Relaxed structures from a DFT study of these cases:
- an O vacancy with added S near the interface of amorphous Al2O3 on amorphous InGaZnO4
- an O vacancy near the interface of amorphous Al2O3 on amorphous InGaZnO4

They can include metastable forms and reference structures, such as a clean host or a free molecule. Learned potentials proposed many of the starting structures, and made any amorphous part.

A periodic cell (Al52Ga20In20O157SZn20, charge +3, net moment 1 μB), relaxed in r2SCAN:
270
Lattice="11 0 0 0 11 0 0 0 25.6374" pbc="T T T"
Ga 8.387 3.671 0.174
O 7.43 9.202 0.272
O 0.232 9.909 0.252
In 2.529 3.852 0.432
Zn 3.563 0.441 0.737
Zn 6.519 10.796 0.733
In 3.437 7.478 0.935
O 8.983 5.277 0.959
In 10.931 6.071 1.028
O 1.347 7.665 1.027
O 5.739 3.017 1.135
Ga 5.606 4.87 1.065
O 3.856 5.438 1.135
In 9.349 8.996 1.101
O 9.092 2.629 1.545
O 3.055 2.16 1.63
Zn 10.986 2.867 1.626
O 0.415 0.952 1.705
O 3.349 9.543 1.766
Zn 1.444 9.603 1.822
O 0.948 4.459 2.113
S 5.877 7.717 2.133
O 5.381 0.256 2.195
O 9.717 7.403 2.518
Ga 5.738 1.999 2.604
O 8.79 10.454 2.558
O 6.431 5.339 2.651
Zn 8.42 5.759 2.808
Ga 10.381 0.267 3.037
Ga 2.854 2 3.44
Zn 8.805 2.881 3.427
O 4.969 7.572 3.47
O 0.404 9.667 3.469
O 1.306 6.723 3.637
In 4.324 9.998 3.633
O 7.136 1.965 3.767
O 4.606 2.655 3.917
Ga 1.389 4.85 3.904
Ga 10.865 7.851 3.909
Zn 5.156 4.824 4.045
O 2.829 0.342 4.198
O 9.232 4.576 4.183
O 1.59 2.964 4.298
O 9.944 1.432 4.386
In 7.818 0.104 4.522
O 3.291 5.095 4.489
Zn 3.078 7.003 4.457
O 6.123 9.842 4.653
Zn 1.578 10.026 5.019
O 3.127 8.783 5.087
O 8.009 6.988 5.205
In 6.274 7.973 5.434
Ga 5.747 2.42 5.533
O 6.222 4.233 5.544
Zn 0.073 2.739 5.587
O 10.856 8.01 5.708
O 0.867 4.829 5.795
O 9.026 10.123 5.89
In 8.322 5.005 5.978
O 6.898 1.159 6.207
In 2.775 3.902 6.288
O 4.86 6.75 6.271
O 4.158 2.214 6.555
Zn 0.404 6.41 6.731
In 8.993 8.203 6.782
O 1.021 10.616 6.783
Zn 2.774 0.816 7.067
O 1.468 2.421 7.12
O 9.735 2.548 7.087
In 3.728 8.245 7.122
In 9.993 0.431 7.184
Zn 5.621 5.273 7.448
O 9.556 6.191 7.425
O 4.201 10.309 7.373
O 6.934 8.694 7.536
O 1.78 7.561 7.687
In 6.39 10.835 7.737
O 7.452 4.453 7.807
O 3.928 4.414 7.952
Ga 0.898 9.186 7.96
O 8.368 0.318 8.532
In 8.016 2.541 8.518
O 10.166 8.912 8.521
Ga 4.341 2.67 8.553
O 6.005 1.875 8.695
In 0.246 3.074 8.748
Zn 8.592 5.51 9.046
O 3.31 1.099 9.101
O 10.88 0.984 9.25
O 4.185 8.293 9.184
O 5.874 6.076 9.277
Ga 3.904 10.189 9.334
O 1.956 9.697 9.416
O 9.459 3.818 9.633
In 6.313 8.121 9.6
Zn 2.213 7.598 9.743
O 5.761 10.338 9.821
Zn 1.588 0.527 9.992
O 1.637 3.911 10.005
O 8.276 7.122 10.161
Ga 9.96 7.952 10.157
O 4.474 3.408 10.375
Ga 4.678 5.264 10.394
O 0.438 6.942 10.436
In 9.326 0.23 10.513
Zn 6.022 1.331 10.586
O 7.919 1.788 10.672
O 3.171 6.356 10.83
Ga 2.823 3.02 11.188
O 9.733 9.376 11.33
O 2.092 1.401 11.584
In 1.185 5.338 11.646
In 9.143 3.087 11.712
O 3.442 9.364 11.776
O 5.417 5.898 12.041
Zn 7.471 6.402 11.987
Ga 4.256 7.495 11.987
O 5.944 8.432 12.005
O 5.186 1.198 12.268
O 10.975 3.661 12.306
O 10.074 1.018 12.419
Zn 5.051 10.296 12.429
O 8.126 4.701 12.461
O 2.787 4.181 12.585
Ga 0.863 1.265 12.915
Ga 9.817 8.957 13.152
O 8.334 7.777 13.267
Ga 2.3 9.125 13.254
Zn 4.332 4.845 13.442
O 0.557 8.293 13.405
O 3.241 7.385 13.487
Ga 5.971 2.023 13.675
O 7.837 2.215 13.732
O 0.543 5.637 13.658
Ga 6.721 8.452 13.824
O 1.512 10.767 13.781
O 5.885 3.826 14.002
Al 0.04 4.01 14.108
Al 7.732 4.115 14.081
O 6.289 10.212 14.076
O 0.728 2.356 14.351
O 9.528 10.013 14.624
Al 0.64 7.021 14.656
In 9.326 1.125 14.8
O 9.4 3.839 14.873
O 7.443 5.619 15.067
O 3.121 9.286 15.057
O 5.715 7.633 15.237
O 4.111 5.717 15.307
Al 3.631 7.548 15.3
O 5.336 1.47 15.362
Al 1.919 10.487 15.513
O 10.217 7.3 15.643
O 3.047 3.397 15.744
O 1.976 6.805 15.739
Al 6.198 10.957 15.677
Al 5.798 5.736 15.833
O 0.674 4.261 15.989
Al 2.448 5.061 16.031
Al 8.657 6.534 16.031
Al 1.38 2.513 16.052
Al 9.833 9.036 16.148
O 7.833 0.361 16.227
O 2.235 0.998 16.265
O 8.159 8.28 16.33
O 0.518 9.699 16.313
Al 4.588 2.792 16.357
O 10.502 1.897 16.535
Al 9.781 3.603 16.684
O 5.716 4.138 16.761
O 5.544 9.784 16.805
Al 6.498 8.234 16.929
O 8.937 5.199 17.207
O 8.053 2.878 17.253
O 3.953 7.699 17.269
O 6.625 6.404 17.392
Al 7.248 4.401 17.613
Al 7.887 1.218 17.767
O 2.511 5.218 17.806
Al 4.194 9.338 17.832
O 2.759 10.219 17.75
O 4.277 1.978 17.882
O 1.543 2.589 18.024
Al 1.032 9.615 18.012
Al 2.644 1.079 18.094
Al 2.725 6.886 18.29
O 10.155 9.117 18.397
O 10.344 3.558 18.487
O 1.372 7.979 18.54
O 6.463 0.607 18.639
Al 10.877 1.811 18.594
Al 1.194 4.306 18.647
O 6.715 8.517 18.714
O 0.827 0.198 18.814
O 9.301 0.871 18.753
O 0.172 5.758 18.975
Al 7.217 6.818 19.145
Al 9.47 5.076 19.188
Al 10.701 7.47 19.227
O 7.453 4.788 19.339
O 8.959 6.87 19.291
Al 5.083 1.58 19.426
O 4.563 9.396 19.636
Al 9.509 10.324 19.56
Al 6.384 10.027 19.731
O 3.341 0.948 19.865
O 3.501 6.745 19.89
O 2.011 4.21 20.311
O 0.469 1.926 20.416
O 5.912 2.894 20.436
O 5.987 6.446 20.401
O 8.01 10.182 20.405
Al 0.961 0.202 20.685
Al 4.864 7.816 20.69
Al 6.184 4.692 20.787
O 5.601 0.407 20.883
O 9.724 4.733 20.919
O 2.086 9.757 20.852
Al 3.738 10.533 20.888
Al 2.986 5.511 21.045
O 0.064 7.537 20.968
O 10.434 10.362 21.03
Al 1.354 2.993 21.427
O 6.214 8.833 21.483
Al 6.644 1.74 21.672
Al 0.055 5.786 21.715
Al 1.63 8.166 21.726
O 4.416 4.695 21.808
O 3.655 8.118 22.012
Al 7.65 9.672 22.035
O 1.8 6.306 22.07
O 8.251 2.418 22.15
Al 8.878 4.216 22.384
O 7.14 4.867 22.365
O 0.982 0.452 22.518
O 2.696 2.421 22.508
O 0.491 3.992 22.547
O 3.827 10.906 22.696
Al 10.59 10.255 22.824
O 7.193 0.213 22.95
Al 4.147 3.313 22.891
O 9.05 9.1 22.953
O 5.525 2.155 23.062
O 9.871 5.938 23.054
O 0.709 8.836 23.24
Al 2.444 0.811 23.31
Al 5.41 0.129 23.51
Al 4.158 8.226 23.642
Al 8.576 1.569 23.72
Al 9.397 7.481 23.659
Al 6.6 5.767 23.789
O 9.973 0.514 24.139
O 9.358 3.561 24.115
O 7.717 7.112 24.076
O 5.44 9.407 24.088
Al 0.133 3.918 24.232
O 5.292 6.94 24.289
O 4.135 3.47 24.656
O 2.818 8.273 24.732
Al 6.579 8.253 24.714
O 2.164 0.47 24.989
O 7.488 2.07 25.033
Al 5.721 2.523 25.007
Al 0.978 8.453 24.98
O 6.65 4.63 25.142
O 1.06 5.122 25.123
O 5.196 0.761 25.188
O 10.237 7.685 25.207
O 0.625 2.568 25.29
Al 0.421 0.733 25.476

A periodic cell (Al52Ga20In20O157SZn20, charge +1, net moment 1 μB), relaxed in r2SCAN:
270
Lattice="11 0 0 0 11 0 0 0 25.6374" pbc="T T T"
Ga 8.415 3.699 0.229
O 0.22 9.931 0.215
In 2.597 3.972 0.492
Zn 3.47 0.542 0.699
Zn 6.447 10.619 0.866
In 9.358 9.04 1.039
O 9.037 5.266 1.09
O 3.941 5.518 1.115
In 10.972 6.125 1.12
In 3.49 7.604 1.131
O 1.37 7.743 1.119
O 5.771 3.116 1.224
Ga 5.706 5.026 1.197
S 6.203 8.073 1.44
O 9.114 2.617 1.594
O 0.367 0.921 1.745
O 3.047 2.219 1.651
Zn 0.016 2.874 1.651
O 3.276 9.828 1.671
Zn 1.386 9.736 1.837
O 0.998 4.463 2.131
O 5.642 0.214 2.471
O 9.66 7.487 2.504
O 8.739 10.459 2.539
Ga 5.813 2.026 2.641
O 6.377 5.45 2.897
Zn 8.475 5.766 2.928
Ga 10.3 0.268 3.103
O 4.255 7.63 3.154
Ga 2.834 2.002 3.461
Zn 8.859 2.811 3.498
O 0.359 9.696 3.501
In 4.22 9.862 3.588
O 1.075 6.678 3.685
O 7.194 1.962 3.825
O 4.599 2.635 3.925
Ga 10.734 7.926 3.949
Ga 1.31 4.831 3.96
Zn 5.004 4.658 4.107
O 2.851 0.351 4.221
O 9.34 4.499 4.239
O 1.564 2.968 4.318
In 6.072 7.329 4.347
In 7.411 10.846 4.281
Zn 2.855 7.056 4.388
O 10.055 1.392 4.533
O 3.189 5.125 4.563
O 5.971 9.38 4.597
O 7.949 6.859 5.029
Zn 1.531 10.133 5.04
O 2.943 8.802 5.152
Ga 5.687 2.36 5.574
Zn 0.084 2.863 5.644
O 6.2 4.149 5.572
O 10.679 8.069 5.744
O 8.774 10.045 5.657
O 0.822 4.865 5.88
O 6.624 0.884 6.035
In 8.306 4.938 5.976
O 5.02 6.75 6.108
In 2.742 4.019 6.403
O 4.09 2.294 6.588
In 9.783 0.494 6.709
Zn 0.309 6.5 6.739
In 8.726 8.191 6.691
O 0.853 10.707 6.761
In 3.93 8.274 6.964
Zn 2.714 0.868 7.082
O 9.683 2.607 7.055
O 1.455 2.489 7.165
O 4.164 10.36 7.341
Zn 5.645 5.352 7.397
O 9.433 6.223 7.385
O 1.793 7.621 7.596
O 7.423 4.429 7.816
O 6.999 8.753 7.806
In 6.39 10.79 7.762
Ga 0.832 9.219 7.889
O 3.97 4.482 8.029
O 8.429 0.388 8.371
In 8.043 2.55 8.547
Ga 4.352 2.685 8.548
O 10.123 8.879 8.489
O 6.025 1.877 8.639
In 0.224 3.052 8.787
Zn 8.53 5.521 9.034
O 3.292 1.14 9.094
O 4.197 8.289 9.081
O 5.911 6.079 9.277
Ga 3.856 10.181 9.25
O 10.911 1.076 9.423
O 1.936 9.718 9.351
Zn 2.24 7.552 9.578
O 9.441 3.831 9.655
In 6.305 8.117 9.674
O 5.659 10.393 9.881
Zn 1.609 0.512 10.032
O 1.659 3.906 10.008
Ga 9.972 7.922 10.095
O 8.303 7.071 10.225
Ga 4.674 5.256 10.336
In 9.345 0.169 10.396
O 4.504 3.387 10.388
O 0.465 6.925 10.388
Zn 5.993 1.352 10.558
O 7.928 1.702 10.658
O 3.18 6.366 10.772
Ga 2.838 3.008 11.192
O 9.735 9.354 11.294
O 2.141 1.385 11.633
In 1.185 5.333 11.609
In 9.151 3.013 11.711
O 3.415 9.336 11.778
O 5.415 5.896 12.015
Zn 7.498 6.343 11.974
Ga 4.225 7.481 11.96
O 5.921 8.436 11.977
O 5.181 1.21 12.267
O 10.976 3.637 12.291
Zn 5.048 10.302 12.32
O 10.061 0.992 12.496
O 8.119 4.633 12.457
O 2.798 4.2 12.57
Ga 0.869 1.253 12.924
Ga 9.808 8.935 13.107
O 8.318 7.76 13.254
Ga 2.297 9.114 13.26
Zn 4.347 4.858 13.421
O 0.553 8.278 13.395
O 3.25 7.36 13.489
O 0.543 5.62 13.632
Ga 5.952 2.017 13.68
O 7.816 2.196 13.75
Ga 6.701 8.444 13.791
O 1.506 10.751 13.808
O 5.877 3.821 14.024
Al 0.055 3.993 14.089
Al 7.736 4.083 14.086
O 6.278 10.201 14.056
O 0.796 2.374 14.344
Al 0.651 6.997 14.633
O 9.526 9.973 14.596
In 9.333 1.092 14.758
O 9.416 3.817 14.866
O 7.457 5.596 15.069
O 3.115 9.261 15.065
O 5.733 7.619 15.235
O 4.125 5.706 15.322
Al 3.639 7.529 15.301
O 5.34 1.454 15.374
Al 1.926 10.469 15.536
O 10.226 7.269 15.621
O 1.98 6.786 15.727
Al 6.205 10.936 15.661
O 3.064 3.389 15.767
Al 5.814 5.718 15.837
O 0.685 4.257 15.996
Al 2.459 5.051 16.043
Al 8.668 6.511 16.034
Al 1.396 2.507 16.054
Al 9.845 9.007 16.095
O 7.843 0.339 16.213
O 2.244 0.987 16.276
O 8.187 8.259 16.347
O 0.508 9.685 16.33
Al 4.603 2.779 16.374
O 10.516 1.883 16.517
Al 9.795 3.585 16.678
O 5.732 4.126 16.779
O 5.557 9.768 16.802
Al 6.521 8.225 16.934
O 8.943 5.179 17.209
O 8.064 2.854 17.258
O 3.968 7.684 17.281
O 6.639 6.398 17.397
Al 7.267 4.378 17.63
O 2.77 10.196 17.74
Al 7.903 1.187 17.76
O 2.525 5.213 17.82
Al 4.212 9.325 17.844
O 4.293 1.962 17.898
O 1.556 2.589 18.026
Al 1.034 9.599 18.032
Al 2.65 1.063 18.108
Al 2.751 6.875 18.317
O 10.347 3.541 18.488
O 1.394 7.962 18.542
O 10.191 9.104 18.464
O 6.485 0.586 18.647
Al 10.892 1.801 18.596
O 9.323 0.841 18.743
Al 1.2 4.301 18.656
O 6.749 8.515 18.72
O 0.869 0.207 18.806
O 0.17 5.748 18.958
Al 9.482 5.061 19.214
Al 7.23 6.809 19.159
Al 10.721 7.458 19.25
O 8.972 6.854 19.317
Al 5.106 1.561 19.442
O 7.468 4.776 19.354
O 4.577 9.38 19.645
Al 9.511 10.312 19.594
Al 6.403 10.006 19.77
O 3.354 0.933 19.876
O 3.511 6.734 19.922
O 1.992 4.22 20.332
O 0.482 1.932 20.412
O 5.996 6.436 20.41
O 5.932 2.879 20.46
O 8.023 10.201 20.459
Al 0.991 0.207 20.681
Al 4.874 7.809 20.727
Al 6.193 4.684 20.826
O 5.606 0.396 20.887
O 9.754 4.711 20.943
O 2.11 9.763 20.857
Al 3.768 10.529 20.923
O 0.118 7.52 20.979
O 10.471 10.362 21.031
Al 2.996 5.495 21.074
Al 1.338 2.998 21.455
O 6.233 8.835 21.468
Al 6.636 1.724 21.718
O 4.429 4.668 21.807
Al 0.08 5.787 21.754
Al 1.67 8.173 21.757
O 3.66 8.153 22.036
O 1.831 6.299 22.114
Al 7.654 9.661 22.09
O 8.249 2.414 22.198
Al 8.895 4.222 22.428
O 7.156 4.868 22.399
O 0.995 0.48 22.498
O 2.705 2.446 22.513
O 0.499 3.999 22.597
O 3.847 10.937 22.73
Al 10.623 10.259 22.829
Al 4.167 3.309 22.931
O 9.105 9.097 22.932
O 7.181 0.213 22.987
O 9.867 5.974 23.042
O 5.522 2.135 23.107
Al 2.446 0.837 23.301
O 0.775 8.864 23.261
Al 5.405 0.121 23.623
Al 9.407 7.497 23.697
Al 4.172 8.176 23.683
Al 8.525 1.525 23.753
Al 6.647 5.787 23.833
O 9.974 0.536 24.121
O 5.307 6.894 24.149
O 7.741 7.149 24.133
O 5.433 9.389 24.118
O 9.366 3.653 24.165
Al 0.141 3.945 24.291
O 4.153 3.466 24.692
O 2.858 8.227 24.809
Al 6.571 8.246 24.845
O 2.108 0.523 24.96
O 7.489 2.144 25.048
Al 1.034 8.454 25.018
Al 5.728 2.553 25.108
O 6.708 4.714 25.248
O 1.073 5.153 25.172
O 10.306 7.665 25.213
O 5.204 0.778 25.306
O 0.578 2.583 25.336
Al 0.377 0.76 25.477
O 7.695 9.547 25.519

A periodic cell (Al52Ga20In20O157SZn20, charge +4), relaxed in r2SCAN:
270
Lattice="11 0 0 0 11 0 0 0 25.6374" pbc="T T T"
O 0.159 9.922 0.227
Ga 8.286 3.926 0.381
O 7.439 9.209 0.362
In 2.3 3.765 0.46
Zn 6.802 0.026 0.55
Ga 5.129 4.673 0.568
Zn 3.579 0.409 0.667
In 10.792 6.077 1.041
O 5.731 2.944 1.068
O 1.095 7.759 1.135
In 9.361 8.992 1.137
O 3.551 5.364 1.164
In 3.092 7.395 1.232
O 8.784 5.484 1.323
O 3.026 2.116 1.585
O 8.975 2.741 1.602
O 3.284 9.6 1.643
Zn 10.875 2.822 1.717
O 0.368 0.921 1.755
Zn 1.412 9.868 1.756
O 5.547 0.177 2.068
S 6.192 7.009 2.14
O 0.815 4.466 2.157
O 6.02 5.399 2.258
Ga 5.824 1.914 2.521
O 8.893 10.464 2.606
O 4.757 7.544 2.702
O 9.849 7.514 2.653
Ga 10.453 0.241 3.2
Zn 8.71 6 3.271
Ga 2.925 1.971 3.397
In 4.435 9.891 3.403
Zn 8.791 2.855 3.519
O 0.589 9.741 3.538
O 1.612 6.777 3.557
O 7.192 1.854 3.722
O 4.693 2.611 3.828
Ga 1.538 4.887 3.84
Ga 0.173 7.914 3.875
Zn 5.23 4.612 3.958
O 3.052 0.315 4.124
O 1.713 2.987 4.271
O 9.426 4.448 4.324
O 6.237 9.477 4.321
In 7.745 10.912 4.389
O 10.066 1.435 4.535
O 3.426 5.044 4.454
Zn 3.366 6.942 4.506
O 3.333 8.758 5.01
Zn 1.847 10.079 5.026
O 8.085 6.765 5.118
O 6.367 4.104 5.437
Ga 5.765 2.319 5.477
Zn 0.098 2.963 5.517
In 6.442 7.886 5.524
O 0.988 4.902 5.719
O 10.96 7.952 5.669
O 9.057 10.066 5.784
O 6.76 0.897 6.028
In 8.45 4.823 6.097
In 2.838 3.884 6.241
O 4.912 6.727 6.218
O 4.186 2.205 6.517
In 9.137 8.184 6.747
O 1.07 10.647 6.716
Zn 0.502 6.415 6.757
In 10.015 0.577 6.891
O 9.686 2.731 7.019
Zn 2.783 0.857 7.082
O 1.457 2.478 7.078
In 3.795 8.268 7.097
O 9.631 6.171 7.44
O 4.231 10.319 7.36
Zn 5.65 5.294 7.488
O 7.037 8.642 7.499
O 1.842 7.625 7.675
In 6.453 10.815 7.74
O 3.974 4.411 7.909
O 7.433 4.477 7.869
Ga 0.939 9.261 7.949
O 8.461 0.384 8.363
Ga 4.402 2.686 8.536
O 10.222 8.903 8.507
O 6.059 1.869 8.64
In 8.066 2.567 8.568
In 0.281 3.116 8.732
O 10.95 1.016 9.11
O 3.359 1.129 9.077
Zn 8.633 5.526 9.084
O 4.234 8.31 9.162
O 5.893 6.106 9.298
Ga 3.937 10.203 9.309
O 1.996 9.744 9.408
O 9.503 3.833 9.657
Zn 2.259 7.608 9.721
In 6.351 8.13 9.652
O 5.826 10.335 9.777
Zn 1.617 0.585 9.969
O 1.672 3.942 9.999
Ga 10.01 7.948 10.147
O 8.313 7.131 10.175
In 9.424 0.214 10.356
O 4.522 3.432 10.356
Ga 4.725 5.285 10.437
O 0.487 6.94 10.418
Zn 6.075 1.304 10.562
O 7.968 1.743 10.614
O 3.214 6.379 10.831
Ga 2.87 3.051 11.172
O 9.739 9.386 11.283
O 2.146 1.432 11.568
In 9.177 3.024 11.732
In 1.197 5.341 11.652
O 3.458 9.382 11.77
Zn 7.53 6.405 12.022
Ga 4.272 7.518 12.002
O 5.953 8.469 11.999
O 5.455 5.926 12.078
O 10.138 1.014 12.235
O 5.229 1.211 12.241
O 0.03 3.616 12.324
O 8.178 4.686 12.445
Zn 5.029 10.324 12.468
O 2.812 4.2 12.584
Ga 0.865 1.316 12.862
Ga 9.817 9.025 13.118
Ga 2.292 9.146 13.234
O 8.345 7.822 13.264
O 0.545 8.329 13.387
Zn 4.346 4.86 13.466
O 3.23 7.403 13.481
O 0.466 5.66 13.627
Ga 6.01 2.024 13.66
O 7.887 2.211 13.697
O 1.529 10.81 13.732
Ga 6.727 8.486 13.824
O 5.914 3.827 13.976
Al 0.024 4.016 14.114
Al 7.743 4.133 14.068
O 6.277 10.24 14.093
O 0.584 2.276 14.392
Al 0.614 7.044 14.627
O 9.526 10.08 14.596
In 9.367 1.186 14.856
O 9.383 3.848 14.891
O 7.443 5.65 15.05
O 3.092 9.305 15.05
O 5.701 7.663 15.23
O 4.098 5.738 15.321
Al 3.599 7.567 15.3
O 5.345 1.505 15.35
Al 1.903 10.534 15.464
O 10.212 7.352 15.64
O 1.949 6.806 15.71
Al 6.197 10.992 15.694
O 3.026 3.42 15.751
Al 5.792 5.783 15.819
O 0.661 4.271 15.935
Al 8.649 6.586 16.009
Al 1.358 2.528 16.08
Al 2.413 5.077 16.058
Al 9.821 9.094 16.128
O 7.837 0.41 16.241
O 2.227 1.017 16.271
Al 4.582 2.821 16.348
O 8.142 8.333 16.292
O 0.504 9.765 16.283
O 10.496 1.94 16.619
Al 9.792 3.661 16.696
O 5.713 4.175 16.738
O 5.521 9.817 16.811
Al 6.492 8.279 16.914
O 8.956 5.262 17.201
O 8.066 2.938 17.278
O 3.917 7.711 17.287
O 6.625 6.449 17.372
Al 7.239 4.458 17.588
Al 7.887 1.273 17.779
O 2.394 5.252 17.848
O 2.768 10.242 17.788
O 4.275 2.014 17.878
Al 4.19 9.344 17.861
O 1.549 2.626 18.041
Al 1.027 9.666 17.975
Al 2.639 1.108 18.105
Al 2.686 6.915 18.32
O 1.302 7.992 18.445
O 10.113 9.196 18.359
O 10.381 3.656 18.488
O 6.456 0.653 18.633
Al 10.866 1.846 18.6
O 6.703 8.57 18.7
O 0.828 0.23 18.798
O 9.27 0.922 18.802
Al 1.183 4.299 18.798
Al 7.19 6.871 19.132
Al 9.422 5.108 19.194
Al 10.664 7.58 19.188
O 7.433 4.859 19.308
O 0.189 5.811 19.323
O 8.95 6.917 19.26
Al 5.079 1.644 19.43
Al 9.463 10.359 19.583
O 4.572 9.414 19.685
Al 6.369 10.102 19.703
O 3.342 0.998 19.875
O 3.429 6.778 19.933
O 0.456 1.945 20.388
O 5.89 2.974 20.436
O 5.969 6.503 20.404
O 7.97 10.103 20.44
O 1.96 4.155 20.458
Al 0.962 0.225 20.662
Al 6.226 4.753 20.791
Al 4.803 7.821 20.794
O 5.617 0.481 20.886
O 9.628 4.712 20.894
O 0.003 7.801 20.915
O 2.11 9.767 20.855
Al 3.738 10.587 20.882
O 10.412 10.441 21.027
Al 2.896 5.537 21.101
Al 10.864 6.026 21.41
Al 1.2 2.952 21.568
Al 6.539 1.851 21.731
O 6.082 8.845 21.659
Al 1.607 8.202 21.759
O 4.35 4.806 21.889
O 1.591 6.3 21.997
Al 7.606 9.575 22.069
O 3.587 7.968 22.158
O 8.204 2.31 22.321
O 7.2 4.847 22.326
O 1.012 0.498 22.481
Al 9.021 4.129 22.453
O 2.628 2.532 22.681
O 10.996 3.577 22.657
O 3.833 10.899 22.687
Al 10.607 10.251 22.797
O 9.857 6.042 22.898
O 9.057 9.072 22.929
Al 4.103 3.447 22.987
O 7.076 0.024 23.073
O 5.545 2.41 23.107
Al 2.457 0.832 23.325
O 0.747 8.892 23.273
Al 5.337 10.697 23.593
Al 8.4 1.234 23.745
Al 9.306 7.468 23.665
Al 6.666 5.67 23.773
Al 4.064 7.86 23.819
O 9.956 0.458 24.11
O 7.65 7.08 24.183
Al 10.941 3.878 24.338
O 9.171 3.887 24.374
O 5.27 9.096 24.355
O 5.242 6.618 24.45
O 4.124 3.604 24.789
Al 5.774 2.377 24.943
O 2.688 7.955 24.858
O 2.09 0.493 24.986
Al 0.899 8.411 25.003
O 5.082 0.689 25.052
O 6.66 4.473 25.095
O 0.904 5.099 25.143
Al 6.479 8.029 25.096
O 7.462 1.677 25.166
O 10.168 7.653 25.198
O 0.481 2.549 25.391
Al 0.345 0.719 25.459
